Relaxed surfaces of OsPd8Au3Sn12 (P2/m)

Miller indices refer to the conventional cell with roughly a = 5.5 Å, b = 12.4 Å, c = 7.2 Å, beta = 90.2°. A slab's termination, or an adsorbate's site, needn't be the most stable one. Unless it was free, the lattice is the bulk crystal's, which may come from another functional.

A (031) slab with H added as an adsorbate (9 Au, 1 H, 3 Os, 24 Pd and 36 Sn atoms), relaxed in r2SCAN with the first 48 atoms held:
73
Lattice="5.57 0 0 -0.0647 24.8858 0 0 0 24.0304" pbc="T T F"
Sn 3.854 12.092 6.088
Sn 4.241 16.394 6.1
Sn 4.054 0.13 6.224
Sn 4.449 8.205 6.168
Sn 4.163 20.653 6.151
Sn 4.073 4.257 6.327
Au 2.535 18.487 6.857
Au -0.018 14.048 7.109
Os 5.391 18.535 7.092
Au 0 22.899 7.087
Pd 2.767 14.387 7.164
Pd 2.77 22.766 7.281
Pd 2.793 2.131 7.383
Pd -0.004 2.248 7.355
Pd 2.813 6.441 7.424
Pd 2.792 9.969 7.364
Pd -0.02 10.338 7.357
Pd 0.015 6.145 7.456
Sn 1.237 16.412 8.137
Sn 1.257 20.616 8.127
Sn 1.329 0.085 8.349
Sn 1.538 12.218 8.393
Sn 1.563 4.229 8.474
Sn 1.247 8.247 8.634
Sn 4.078 18.576 9.336
Sn 4.101 14.43 9.521
Sn 4.187 22.86 9.565
Sn 4.247 2.101 9.661
Sn 4.132 6.342 9.733
Sn 4.163 10.341 9.668
Pd 2.726 16.549 10.538
Pd 5.523 16.531 10.53
Pd 2.698 20.71 10.518
Au 5.485 20.637 10.68
Os 0 0 10.765
Au 2.785 0 10.765
Pd -0.032 12.443 10.765
Pd 2.753 12.443 10.765
Au 0.021 4.249 10.85
Pd 2.807 4.176 11.013
Pd 2.779 8.337 10.992
Pd -0.017 8.355 11.001
Sn 1.373 18.543 11.797
Sn 1.342 14.545 11.863
Sn 1.259 22.785 11.869
Sn 1.318 2.026 11.966
Sn 1.404 10.456 12.01
Sn 1.428 6.31 12.195
Sn 4.253 16.638 12.896
Sn 3.973 12.643 13.14
Sn 3.939 20.662 13.056
Sn 4.177 24.806 13.179
Sn 4.235 4.308 13.374
Sn 4.258 8.412 13.372
Pd 2.697 18.45 14.107
Pd 5.491 18.746 14.075
Pd 2.711 22.763 14.148
Pd 5.519 14.543 14.167
Pd 2.714 14.898 14.161
Pd 5.508 22.639 14.175
Pd 2.726 2.134 14.252
Au 5.486 2.017 14.422
Pd 2.732 10.464 14.371
Au 5.505 10.774 14.407
Os 0.08 6.342 14.604
Au 2.873 6.402 14.767
Sn 1.434 20.632 15.206
Sn 1.061 16.676 15.343
Sn 1.441 24.77 15.291
Sn 1.329 4.192 15.443
Sn 1.625 12.763 15.407
Sn 1.218 8.517 15.514
H 4.52 6.241 15.857

A (031) slab with H added as an adsorbate (9 Au, 1 H, 3 Os, 24 Pd and 36 Sn atoms), relaxed in r2SCAN with the first 48 atoms held:
73
Lattice="5.57 0 0 -0.0647 24.8858 0 0 0 24.0304" pbc="T T F"
Sn 3.854 12.092 6.088
Sn 4.241 16.394 6.1
Sn 4.054 0.13 6.224
Sn 4.449 8.205 6.168
Sn 4.163 20.653 6.151
Sn 4.073 4.257 6.327
Au 2.535 18.487 6.857
Au -0.018 14.048 7.109
Os 5.391 18.535 7.092
Au 0 22.899 7.087
Pd 2.767 14.387 7.164
Pd 2.77 22.766 7.281
Pd 2.793 2.131 7.383
Pd -0.004 2.248 7.355
Pd 2.813 6.441 7.424
Pd 2.792 9.969 7.364
Pd -0.02 10.338 7.357
Pd 0.015 6.145 7.456
Sn 1.237 16.412 8.137
Sn 1.257 20.616 8.127
Sn 1.329 0.085 8.349
Sn 1.538 12.218 8.393
Sn 1.563 4.229 8.474
Sn 1.247 8.247 8.634
Sn 4.078 18.576 9.336
Sn 4.101 14.43 9.521
Sn 4.187 22.86 9.565
Sn 4.247 2.101 9.661
Sn 4.132 6.342 9.733
Sn 4.163 10.341 9.668
Pd 2.726 16.549 10.538
Pd 5.523 16.531 10.53
Pd 2.698 20.71 10.518
Au 5.485 20.637 10.68
Os 0 0 10.765
Au 2.785 0 10.765
Pd -0.032 12.443 10.765
Pd 2.753 12.443 10.765
Au 0.021 4.249 10.85
Pd 2.807 4.176 11.013
Pd 2.779 8.337 10.992
Pd -0.017 8.355 11.001
Sn 1.373 18.543 11.797
Sn 1.342 14.545 11.863
Sn 1.259 22.785 11.869
Sn 1.318 2.026 11.966
Sn 1.404 10.456 12.01
Sn 1.428 6.31 12.195
Sn 4.257 16.655 12.893
Sn 3.961 12.676 13.139
Sn 3.93 20.667 13.053
Sn 4.186 24.807 13.182
Sn 4.202 4.332 13.38
Sn 4.216 8.437 13.372
Pd 2.694 18.452 14.109
Pd 5.491 18.765 14.076
Pd 2.711 22.771 14.149
Pd 2.734 2.121 14.23
Pd 5.517 14.563 14.168
Pd 2.708 14.932 14.163
Pd 5.508 22.632 14.175
Au 5.494 2.042 14.408
Pd 2.723 10.5 14.363
Au 5.5 10.808 14.392
Os 0.026 6.372 14.546
Au 2.897 6.439 14.779
Sn 1.445 20.638 15.216
Sn 1.427 24.771 15.288
Sn 1.367 4.231 15.387
Sn 1.624 12.794 15.416
Sn 1.048 16.695 15.354
Sn 1.205 8.522 15.472
H 5.309 6.058 16.13

A (031) slab with S added as an adsorbate (9 Au, 3 Os, 24 Pd, 1 S and 36 Sn atoms), relaxed in r2SCAN with the first 48 atoms held:
73
Lattice="5.57 0 0 -0.0647 24.8858 0 0 0 24.0304" pbc="T T F"
Sn 3.854 12.092 6.088
Sn 4.241 16.394 6.1
Sn 4.054 0.13 6.224
Sn 4.449 8.205 6.168
Sn 4.163 20.653 6.151
Sn 4.073 4.257 6.327
Au 2.535 18.487 6.857
Au -0.018 14.048 7.109
Os 5.391 18.535 7.092
Au 0 22.899 7.087
Pd 2.767 14.387 7.164
Pd 2.77 22.766 7.281
Pd 2.793 2.131 7.383
Pd -0.004 2.248 7.355
Pd 2.813 6.441 7.424
Pd 2.792 9.969 7.364
Pd -0.02 10.338 7.357
Pd 0.015 6.145 7.456
Sn 1.237 16.412 8.137
Sn 1.257 20.616 8.127
Sn 1.329 0.085 8.349
Sn 1.538 12.218 8.393
Sn 1.563 4.229 8.474
Sn 1.247 8.247 8.634
Sn 4.078 18.576 9.336
Sn 4.101 14.43 9.521
Sn 4.187 22.86 9.565
Sn 4.247 2.101 9.661
Sn 4.132 6.342 9.733
Sn 4.163 10.341 9.668
Pd 2.726 16.549 10.538
Pd 5.523 16.531 10.53
Pd 2.698 20.71 10.518
Au 5.485 20.637 10.68
Os 0 0 10.765
Au 2.785 0 10.765
Pd -0.032 12.443 10.765
Pd 2.753 12.443 10.765
Au 0.021 4.249 10.85
Pd 2.807 4.176 11.013
Pd 2.779 8.337 10.992
Pd -0.017 8.355 11.001
Sn 1.373 18.543 11.797
Sn 1.342 14.545 11.863
Sn 1.259 22.785 11.869
Sn 1.318 2.026 11.966
Sn 1.404 10.456 12.01
Sn 1.428 6.31 12.195
Sn 4.229 16.575 12.913
Sn 3.981 12.558 13.135
Sn 3.98 20.664 13.072
Sn 4.197 24.842 13.188
Sn 4.265 4.329 13.366
Sn 4.374 8.329 13.375
Pd 2.704 18.458 14.096
Pd 5.491 18.687 14.068
Pd 2.725 22.762 14.143
Pd 2.781 2.142 14.218
Pd 5.531 14.46 14.167
Pd 2.728 14.774 14.163
Pd -0.05 22.689 14.18
Au 5.547 2.082 14.433
Pd 2.716 10.313 14.366
Au 5.492 10.702 14.407
Au 2.675 6.605 14.598
Os 5.49 6.213 14.909
Sn 1.403 20.629 15.153
Sn 1.103 16.614 15.28
Sn 1.479 24.801 15.269
Sn 1.638 12.649 15.418
Sn 1.623 4.21 15.558
Sn 1.068 8.537 15.731
S 4.079 5.815 16.557

A (031) slab with S added as an adsorbate (9 Au, 3 Os, 24 Pd, 1 S and 36 Sn atoms), relaxed in r2SCAN with the first 48 atoms held:
73
Lattice="5.57 0 0 -0.0647 24.8858 0 0 0 24.0304" pbc="T T F"
Sn 3.854 12.092 6.088
Sn 4.241 16.394 6.1
Sn 4.054 0.13 6.224
Sn 4.449 8.205 6.168
Sn 4.163 20.653 6.151
Sn 4.073 4.257 6.327
Au 2.535 18.487 6.857
Au -0.018 14.048 7.109
Os 5.391 18.535 7.092
Au 0 22.899 7.087
Pd 2.767 14.387 7.164
Pd 2.77 22.766 7.281
Pd 2.793 2.131 7.383
Pd -0.004 2.248 7.355
Pd 2.813 6.441 7.424
Pd 2.792 9.969 7.364
Pd -0.02 10.338 7.357
Pd 0.015 6.145 7.456
Sn 1.237 16.412 8.137
Sn 1.257 20.616 8.127
Sn 1.329 0.085 8.349
Sn 1.538 12.218 8.393
Sn 1.563 4.229 8.474
Sn 1.247 8.247 8.634
Sn 4.078 18.576 9.336
Sn 4.101 14.43 9.521
Sn 4.187 22.86 9.565
Sn 4.247 2.101 9.661
Sn 4.132 6.342 9.733
Sn 4.163 10.341 9.668
Pd 2.726 16.549 10.538
Pd 5.523 16.531 10.53
Pd 2.698 20.71 10.518
Au 5.485 20.637 10.68
Os 0 0 10.765
Au 2.785 0 10.765
Pd -0.032 12.443 10.765
Pd 2.753 12.443 10.765
Au 0.021 4.249 10.85
Pd 2.807 4.176 11.013
Pd 2.779 8.337 10.992
Pd -0.017 8.355 11.001
Sn 1.373 18.543 11.797
Sn 1.342 14.545 11.863
Sn 1.259 22.785 11.869
Sn 1.318 2.026 11.966
Sn 1.404 10.456 12.01
Sn 1.428 6.31 12.195
Sn 4.251 16.641 12.82
Sn 3.861 20.592 13.042
Sn 3.892 12.746 13.155
Sn 4.168 24.766 13.188
Sn 4.238 4.265 13.403
Sn 4.229 8.478 13.391
Pd 5.463 18.743 14.054
Pd 5.484 14.584 14.153
Pd 2.676 18.345 14.163
Pd 5.48 22.568 14.159
Pd 2.692 22.714 14.152
Pd 2.722 2.113 14.252
Pd 2.674 15.054 14.254
Au 5.492 1.966 14.434
Os 0.1 6.361 14.434
Pd 2.703 10.539 14.377
Au 5.474 10.856 14.378
Au 2.957 6.389 14.681
Sn 1.419 20.578 15.194
Sn 1.43 24.724 15.283
Sn 1.313 4.23 15.367
Sn 1.249 8.509 15.399
Sn 1.581 12.848 15.369
Sn 0.557 16.707 15.663
S 3.001 16.762 16.029

A (031) slab with S added as an adsorbate (9 Au, 3 Os, 24 Pd, 1 S and 36 Sn atoms), relaxed in r2SCAN with the first 48 atoms held:
73
Lattice="5.57 0 0 -0.0647 24.8858 0 0 0 24.0304" pbc="T T F"
Sn 3.854 12.092 6.088
Sn 4.241 16.394 6.1
Sn 4.054 0.13 6.224
Sn 4.449 8.205 6.168
Sn 4.163 20.653 6.151
Sn 4.073 4.257 6.327
Au 2.535 18.487 6.857
Au -0.018 14.048 7.109
Os 5.391 18.535 7.092
Au 0 22.899 7.087
Pd 2.767 14.387 7.164
Pd 2.77 22.766 7.281
Pd 2.793 2.131 7.383
Pd -0.004 2.248 7.355
Pd 2.813 6.441 7.424
Pd 2.792 9.969 7.364
Pd -0.02 10.338 7.357
Pd 0.015 6.145 7.456
Sn 1.237 16.412 8.137
Sn 1.257 20.616 8.127
Sn 1.329 0.085 8.349
Sn 1.538 12.218 8.393
Sn 1.563 4.229 8.474
Sn 1.247 8.247 8.634
Sn 4.078 18.576 9.336
Sn 4.101 14.43 9.521
Sn 4.187 22.86 9.565
Sn 4.247 2.101 9.661
Sn 4.132 6.342 9.733
Sn 4.163 10.341 9.668
Pd 2.726 16.549 10.538
Pd 5.523 16.531 10.53
Pd 2.698 20.71 10.518
Au 5.485 20.637 10.68
Os 0 0 10.765
Au 2.785 0 10.765
Pd -0.032 12.443 10.765
Pd 2.753 12.443 10.765
Au 0.021 4.249 10.85
Pd 2.807 4.176 11.013
Pd 2.779 8.337 10.992
Pd -0.017 8.355 11.001
Sn 1.373 18.543 11.797
Sn 1.342 14.545 11.863
Sn 1.259 22.785 11.869
Sn 1.318 2.026 11.966
Sn 1.404 10.456 12.01
Sn 1.428 6.31 12.195
Sn 4.228 16.625 12.9
Sn 4.024 12.598 13.147
Sn 3.968 20.671 13.059
Sn 4.193 24.799 13.178
Sn 4.295 8.38 13.329
Sn 4.243 4.329 13.399
Pd 2.706 18.482 14.103
Pd 5.496 18.72 14.075
Pd 2.72 22.756 14.147
Pd 2.751 2.129 14.214
Pd 5.521 14.544 14.165
Pd 2.725 14.825 14.154
Pd -0.05 22.657 14.187
Au 5.504 2.009 14.429
Pd 2.763 10.485 14.352
Au 5.535 10.653 14.43
Os 0.057 6.314 14.595
Au 2.862 6.419 14.704
Sn 1.419 20.634 15.195
Sn 1.114 16.659 15.311
Sn 1.481 24.775 15.305
Sn 1.365 4.174 15.421
Sn 1.575 12.723 15.4
Sn 1.462 8.56 15.783
S 5.067 7.329 16.6

A (031) slab (9 Au, 3 Os, 24 Pd and 36 Sn atoms), relaxed in r2SCAN with the first 48 atoms held:
72
Lattice="5.57 0 0 -0.0647 24.8858 0 0 0 24.0304" pbc="T T F"
Sn 3.854 12.092 6.088
Sn 4.241 16.394 6.1
Sn 4.054 0.13 6.224
Sn 4.449 8.205 6.168
Sn 4.163 20.653 6.151
Sn 4.073 4.257 6.327
Au 2.535 18.487 6.857
Au -0.018 14.048 7.109
Os 5.391 18.535 7.092
Au 0 22.899 7.087
Pd 2.767 14.387 7.164
Pd 2.77 22.766 7.281
Pd 2.793 2.131 7.383
Pd -0.004 2.248 7.355
Pd 2.813 6.441 7.424
Pd 2.792 9.969 7.364
Pd -0.02 10.338 7.357
Pd 0.015 6.145 7.456
Sn 1.237 16.412 8.137
Sn 1.257 20.616 8.127
Sn 1.329 0.085 8.349
Sn 1.538 12.218 8.393
Sn 1.563 4.229 8.474
Sn 1.247 8.247 8.634
Sn 4.078 18.576 9.336
Sn 4.101 14.43 9.521
Sn 4.187 22.86 9.565
Sn 4.247 2.101 9.661
Sn 4.132 6.342 9.733
Sn 4.163 10.341 9.668
Pd 2.726 16.549 10.538
Pd 5.523 16.531 10.53
Pd 2.698 20.71 10.518
Au 5.485 20.637 10.68
Os 0 0 10.765
Au 2.785 0 10.765
Pd -0.032 12.443 10.765
Pd 2.753 12.443 10.765
Au 0.021 4.249 10.85
Pd 2.807 4.176 11.013
Pd 2.779 8.337 10.992
Pd -0.017 8.355 11.001
Sn 1.373 18.543 11.797
Sn 1.342 14.545 11.863
Sn 1.259 22.785 11.869
Sn 1.318 2.026 11.966
Sn 1.404 10.456 12.01
Sn 1.428 6.31 12.195
Sn 4.258 16.644 12.894
Sn 3.968 12.665 13.141
Sn 3.935 20.656 13.051
Sn 4.183 24.788 13.178
Sn 4.244 4.26 13.4
Sn 4.257 8.451 13.392
Pd 2.696 18.444 14.109
Pd 5.492 18.752 14.076
Pd 2.711 22.754 14.149
Pd 5.522 14.552 14.17
Pd 2.713 14.919 14.164
Pd 5.509 22.62 14.177
Pd 2.732 2.106 14.253
Au 5.502 1.976 14.443
Os 0.114 6.338 14.44
Pd 2.734 10.491 14.368
Au 5.517 10.814 14.41
Au 2.968 6.378 14.681
Sn 1.442 20.625 15.219
Sn 1.447 24.745 15.317
Sn 1.336 4.218 15.387
Sn 1.261 8.48 15.43
Sn 1.641 12.788 15.425
Sn 1.055 16.684 15.354

A (031) slab (9 Au, 3 Os, 24 Pd and 36 Sn atoms), relaxed in HSE06+D4 with the first 48 atoms held:
72
Lattice="5.57 0 0 -0.0647 24.8858 0 0 0 24.0304" pbc="T T F"
Sn 3.854 12.092 6.088
Sn 4.241 16.394 6.1
Sn 4.054 0.13 6.224
Sn 4.449 8.205 6.168
Sn 4.163 20.653 6.151
Sn 4.073 4.257 6.327
Au 2.535 18.487 6.857
Au -0.018 14.048 7.109
Os 5.391 18.535 7.092
Au 0 22.899 7.087
Pd 2.767 14.387 7.164
Pd 2.77 22.766 7.281
Pd 2.793 2.131 7.383
Pd -0.004 2.248 7.355
Pd 2.813 6.441 7.424
Pd 2.792 9.969 7.364
Pd -0.02 10.338 7.357
Pd 0.015 6.145 7.456
Sn 1.237 16.412 8.137
Sn 1.257 20.616 8.127
Sn 1.329 0.085 8.349
Sn 1.538 12.218 8.393
Sn 1.563 4.229 8.474
Sn 1.247 8.247 8.634
Sn 4.078 18.576 9.336
Sn 4.101 14.43 9.521
Sn 4.187 22.86 9.565
Sn 4.247 2.101 9.661
Sn 4.132 6.342 9.733
Sn 4.163 10.341 9.668
Pd 2.726 16.549 10.538
Pd 5.523 16.531 10.53
Pd 2.698 20.71 10.518
Au 5.485 20.637 10.68
Os 0 0 10.765
Au 2.785 0 10.765
Pd -0.032 12.443 10.765
Pd 2.753 12.443 10.765
Au 0.021 4.249 10.85
Pd 2.807 4.176 11.013
Pd 2.779 8.337 10.992
Pd -0.017 8.355 11.001
Sn 1.373 18.543 11.797
Sn 1.342 14.545 11.863
Sn 1.259 22.785 11.869
Sn 1.318 2.026 11.966
Sn 1.404 10.456 12.01
Sn 1.428 6.31 12.195
Sn 4.32 16.661 12.851
Sn 3.902 20.638 12.999
Sn 3.944 12.747 13.077
Sn 4.197 24.774 13.15
Sn 4.249 4.32 13.368
Sn 4.268 8.542 13.354
Pd 5.482 18.808 14.036
Pd 5.53 14.525 14.144
Pd 2.718 15.049 14.116
Pd 2.701 18.365 14.067
Pd -0.059 22.562 14.136
Pd 2.734 22.747 14.099
Pd 2.719 2.191 14.201
Pd 2.766 10.558 14.311
Au 5.464 2.008 14.388
Os 0.1 6.419 14.384
Au 5.537 10.981 14.364
Au 2.968 6.452 14.623
Sn 1.51 20.603 15.105
Sn 1.455 24.777 15.077
Sn 1.318 4.283 15.22
Sn 1.264 8.571 15.256
Sn 0.968 16.707 15.288
Sn 1.751 12.875 15.352

A (031) slab with H added as an adsorbate (9 Au, 1 H, 3 Os, 24 Pd and 36 Sn atoms), relaxed in HSE06+D4 with the first 48 atoms held:
73
Lattice="5.57 0 0 -0.0647 24.8858 0 0 0 24.0304" pbc="T T F"
Sn 3.854 12.092 6.088
Sn 4.241 16.394 6.1
Sn 4.054 0.13 6.224
Sn 4.449 8.205 6.168
Sn 4.163 20.653 6.151
Sn 4.073 4.257 6.327
Au 2.535 18.487 6.857
Au -0.018 14.048 7.109
Os 5.391 18.535 7.092
Au 0 22.899 7.087
Pd 2.767 14.387 7.164
Pd 2.77 22.766 7.281
Pd 2.793 2.131 7.383
Pd -0.004 2.248 7.355
Pd 2.813 6.441 7.424
Pd 2.792 9.969 7.364
Pd -0.02 10.338 7.357
Pd 0.015 6.145 7.456
Sn 1.237 16.412 8.137
Sn 1.257 20.616 8.127
Sn 1.329 0.085 8.349
Sn 1.538 12.218 8.393
Sn 1.563 4.229 8.474
Sn 1.247 8.247 8.634
Sn 4.078 18.576 9.336
Sn 4.101 14.43 9.521
Sn 4.187 22.86 9.565
Sn 4.247 2.101 9.661
Sn 4.132 6.342 9.733
Sn 4.163 10.341 9.668
Pd 2.726 16.549 10.538
Pd 5.523 16.531 10.53
Pd 2.698 20.71 10.518
Au 5.485 20.637 10.68
Os 0 0 10.765
Au 2.785 0 10.765
Pd -0.032 12.443 10.765
Pd 2.753 12.443 10.765
Au 0.021 4.249 10.85
Pd 2.807 4.176 11.013
Pd 2.779 8.337 10.992
Pd -0.017 8.355 11.001
Sn 1.373 18.543 11.797
Sn 1.342 14.545 11.863
Sn 1.259 22.785 11.869
Sn 1.318 2.026 11.966
Sn 1.404 10.456 12.01
Sn 1.428 6.31 12.195
Sn 4.321 16.658 12.852
Sn 3.899 20.641 13.003
Sn 3.919 12.751 13.078
Sn 4.199 24.797 13.154
Sn 4.2 4.413 13.339
Sn 4.218 8.54 13.325
Pd 5.478 18.808 14.033
Pd 5.527 14.506 14.143
Pd 2.714 15.051 14.118
Pd 2.695 18.357 14.067
Pd 5.509 22.574 14.132
Pd 2.734 22.764 14.093
Pd 2.724 2.217 14.179
Pd 2.751 10.56 14.319
Au 5.523 10.998 14.345
Au 5.456 2.08 14.354
Os 0.014 6.471 14.463
Au 2.898 6.546 14.73
Sn 1.443 24.805 15.045
Sn 1.509 20.611 15.087
Sn 1.349 4.316 15.184
Sn 1.174 8.628 15.311
Sn 0.951 16.7 15.279
Sn 1.748 12.878 15.373
H 5.323 6.038 16.021

A (031) slab with S added as an adsorbate (9 Au, 3 Os, 24 Pd, 1 S and 36 Sn atoms), relaxed in HSE06+D4 with the first 48 atoms held:
73
Lattice="5.57 0 0 -0.0647 24.8858 0 0 0 24.0304" pbc="T T F"
Sn 3.854 12.092 6.088
Sn 4.241 16.394 6.1
Sn 4.054 0.13 6.224
Sn 4.449 8.205 6.168
Sn 4.163 20.653 6.151
Sn 4.073 4.257 6.327
Au 2.535 18.487 6.857
Au -0.018 14.048 7.109
Os 5.391 18.535 7.092
Au 0 22.899 7.087
Pd 2.767 14.387 7.164
Pd 2.77 22.766 7.281
Pd 2.793 2.131 7.383
Pd -0.004 2.248 7.355
Pd 2.813 6.441 7.424
Pd 2.792 9.969 7.364
Pd -0.02 10.338 7.357
Pd 0.015 6.145 7.456
Sn 1.237 16.412 8.137
Sn 1.257 20.616 8.127
Sn 1.329 0.085 8.349
Sn 1.538 12.218 8.393
Sn 1.563 4.229 8.474
Sn 1.247 8.247 8.634
Sn 4.078 18.576 9.336
Sn 4.101 14.43 9.521
Sn 4.187 22.86 9.565
Sn 4.247 2.101 9.661
Sn 4.132 6.342 9.733
Sn 4.163 10.341 9.668
Pd 2.726 16.549 10.538
Pd 5.523 16.531 10.53
Pd 2.698 20.71 10.518
Au 5.485 20.637 10.68
Os 0 0 10.765
Au 2.785 0 10.765
Pd -0.032 12.443 10.765
Pd 2.753 12.443 10.765
Au 0.021 4.249 10.85
Pd 2.807 4.176 11.013
Pd 2.779 8.337 10.992
Pd -0.017 8.355 11.001
Sn 1.373 18.543 11.797
Sn 1.342 14.545 11.863
Sn 1.259 22.785 11.869
Sn 1.318 2.026 11.966
Sn 1.404 10.456 12.01
Sn 1.428 6.31 12.195
Sn 4.3 16.693 12.784
Sn 3.83 20.598 12.983
Sn 3.912 12.807 13.085
Sn 4.185 24.748 13.154
Sn 4.234 8.554 13.349
Sn 4.237 4.327 13.366
Pd 5.449 18.828 14.01
Pd 5.474 14.605 14.117
Pd 2.671 18.308 14.102
Pd 5.482 22.513 14.116
Pd 2.712 22.708 14.115
Pd 2.71 2.197 14.207
Pd 2.672 15.176 14.167
Pd 2.731 10.602 14.325
Au 5.489 10.975 14.343
Au 5.453 1.995 14.377
Os 0.091 6.433 14.381
Au 2.961 6.456 14.639
Sn 1.448 24.761 15.05
Sn 1.477 20.573 15.126
Sn 1.293 4.284 15.202
Sn 1.257 8.587 15.232
Sn 1.662 12.938 15.246
Sn 0.608 16.761 15.543
S 3.035 16.787 15.987

A (031) slab with S added as an adsorbate (9 Au, 3 Os, 24 Pd, 1 S and 36 Sn atoms), relaxed in HSE06+D4 with the first 48 atoms held:
73
Lattice="5.57 0 0 -0.0647 24.8858 0 0 0 24.0304" pbc="T T F"
Sn 3.854 12.092 6.088
Sn 4.241 16.394 6.1
Sn 4.054 0.13 6.224
Sn 4.449 8.205 6.168
Sn 4.163 20.653 6.151
Sn 4.073 4.257 6.327
Au 2.535 18.487 6.857
Au -0.018 14.048 7.109
Os 5.391 18.535 7.092
Au 0 22.899 7.087
Pd 2.767 14.387 7.164
Pd 2.77 22.766 7.281
Pd 2.793 2.131 7.383
Pd -0.004 2.248 7.355
Pd 2.813 6.441 7.424
Pd 2.792 9.969 7.364
Pd -0.02 10.338 7.357
Pd 0.015 6.145 7.456
Sn 1.237 16.412 8.137
Sn 1.257 20.616 8.127
Sn 1.329 0.085 8.349
Sn 1.538 12.218 8.393
Sn 1.563 4.229 8.474
Sn 1.247 8.247 8.634
Sn 4.078 18.576 9.336
Sn 4.101 14.43 9.521
Sn 4.187 22.86 9.565
Sn 4.247 2.101 9.661
Sn 4.132 6.342 9.733
Sn 4.163 10.341 9.668
Pd 2.726 16.549 10.538
Pd 5.523 16.531 10.53
Pd 2.698 20.71 10.518
Au 5.485 20.637 10.68
Os 0 0 10.765
Au 2.785 0 10.765
Pd -0.032 12.443 10.765
Pd 2.753 12.443 10.765
Au 0.021 4.249 10.85
Pd 2.807 4.176 11.013
Pd 2.779 8.337 10.992
Pd -0.017 8.355 11.001
Sn 1.373 18.543 11.797
Sn 1.342 14.545 11.863
Sn 1.259 22.785 11.869
Sn 1.318 2.026 11.966
Sn 1.404 10.456 12.01
Sn 1.428 6.31 12.195
Sn 4.309 16.643 12.851
Sn 3.921 20.642 13.002
Sn 3.983 12.686 13.084
Sn 4.202 24.78 13.148
Sn 4.313 8.463 13.307
Sn 4.242 4.361 13.351
Pd 5.484 18.787 14.04
Pd -0.037 14.501 14.149
Pd 2.733 14.99 14.111
Pd 2.709 18.376 14.063
Pd -0.057 22.58 14.141
Pd 2.738 22.749 14.1
Pd 2.741 2.184 14.169
Pd 2.797 10.527 14.307
Au 5.471 2.025 14.374
Au -0.016 10.863 14.375
Os 0.065 6.365 14.496
Au 2.917 6.443 14.662
Sn 1.495 20.608 15.088
Sn 1.465 24.785 15.094
Sn 1.335 4.233 15.261
Sn 1.735 12.819 15.32
Sn 0.996 16.68 15.252
Sn 1.422 8.59 15.475
S 5.139 7.489 16.528
